Relaxed surfaces of Th2NiN (Cmcm)

Miller indices refer to the conventional cell with roughly a = 3.6 Å, b = 17.3 Å, c = 5.0 Å. A slab's termination, or an adsorbate's site, needn't be the most stable one. Unless it was free, the lattice is the bulk crystal's, which may come from another functional.

A (110) slab (6 N, 6 Ni and 12 Th atoms), relaxed in LDA:
24
Lattice="4.9421 0 0 0 8.5155 0 0 0 25.9409" pbc="T T F"
Th 1.236 4.415 8.354
N 3.707 4.287 8.688
Ni 1.236 1.929 9.224
Th 1.236 7.69 9.258
Th 3.707 2.071 9.546
N 1.236 5.49 10.485
Th 3.707 5.512 10.649
Ni 3.707 8.108 10.699
Ni 1.236 0.641 11.392
N 3.707 3.221 11.726
Th 1.236 3.337 11.867
Th 1.236 6.728 12.841
Th 3.707 1.025 13.1
Th 3.707 4.415 14.074
N 1.236 4.532 14.215
Ni 3.707 7.112 14.549
Ni 1.236 8.161 15.242
Th 1.236 2.24 15.292
N 3.707 2.263 15.455
Th 1.236 5.682 16.395
Th 3.707 0.063 16.683
Ni 3.707 5.824 16.717
N 1.236 3.466 17.253
Th 3.707 3.338 17.587

A (150) slab (10 N, 10 Ni and 20 Th atoms), relaxed in LDA:
40
Lattice="4.9421 0 0 0 12.266 0 0 0 26.2588" pbc="T T F"
Ni 3.707 11.705 8.14
Th 3.707 2.314 8.187
N 3.707 4.799 8.16
Th 3.707 7.26 8.214
Th 1.236 4.901 8.328
N 1.236 7.402 8.317
Th 1.236 9.991 8.385
Ni 1.236 0.378 8.635
Ni 3.707 9.168 10.111
N 3.707 2.195 10.514
Th 1.236 2.221 10.639
Th 3.707 11.9 10.556
Th 3.707 4.763 10.737
N 1.236 4.8 10.781
Th 1.236 7.353 10.832
Ni 1.236 10.041 11.02
Ni 3.707 6.557 12.767
Th 3.707 9.29 12.975
Th 3.707 2.058 13.086
N 3.707 11.762 13.056
N 1.236 2.18 13.203
Th 1.236 11.884 13.173
Th 1.236 4.652 13.284
Ni 1.236 7.385 13.491
Ni 3.707 3.9 15.239
Th 3.707 6.588 15.427
N 3.707 9.141 15.478
Th 1.236 9.179 15.522
Th 3.707 11.721 15.619
Th 1.236 2.042 15.703
N 1.236 11.747 15.745
Ni 1.236 4.774 16.148
Ni 3.707 1.298 17.624
Th 3.707 3.951 17.874
N 3.707 6.54 17.942
Th 3.707 9.041 17.931
Th 1.236 6.681 18.044
Ni 1.236 2.237 18.119
N 1.236 9.143 18.098
Th 1.236 11.627 18.072

A (001) slab (6 N, 6 Ni and 12 Th atoms), relaxed in LDA:
24
Lattice="3.6042 0 0 -1.8021 8.3227 0 0 0 27.9752" pbc="T T F"
Th 0 3.391 7.848
N 1.802 5.136 7.752
Th 0 6.851 7.966
Ni 0 0.542 8.314
N 0 3.184 10.176
Th 1.802 1.44 10.323
Th 1.802 4.993 10.327
Ni 1.802 7.636 10.443
Th 0 3.309 12.712
Ni 0 0.571 12.772
N 1.802 5.099 12.817
Th 0 6.85 12.791
Th 1.802 1.472 15.184
N 0 3.224 15.158
Ni 1.802 7.752 15.203
Th 1.802 5.014 15.264
Ni 0 0.686 17.532
Th 0 3.33 17.648
Th 0 6.882 17.652
N 1.802 5.138 17.8
Ni 1.802 7.781 19.661
Th 1.802 1.472 20.009
Th 1.802 4.932 20.127
N 0 3.187 20.224
